Relaxed crystal structures

Ga4As3Se (I-42m), relaxed in r2SCAN+rVV10:
{"group": "I-42m", "cell": {"a": 5.723, "c": 11.524}, "sites": [["Ga", "8i", 0.242, 0.242, 0.1288], ["As", "2a", 0, 0, 0], ["As", "4d", 0, 0.5, 0.25], ["Se", "2b", 0, 0, 0.5]]}

Ga3GeAs4 (I-42m), relaxed in r2SCAN+rVV10:
{"group": "I-42m", "cell": {"a": 5.723, "c": 11.394}, "sites": [["As", "8i", 0.244, 0.244, 0.1269], ["Ga", "2a", 0, 0, 0], ["Ga", "4d", 0, 0.5, 0.25], ["Ge", "2b", 0, 0, 0.5]]}
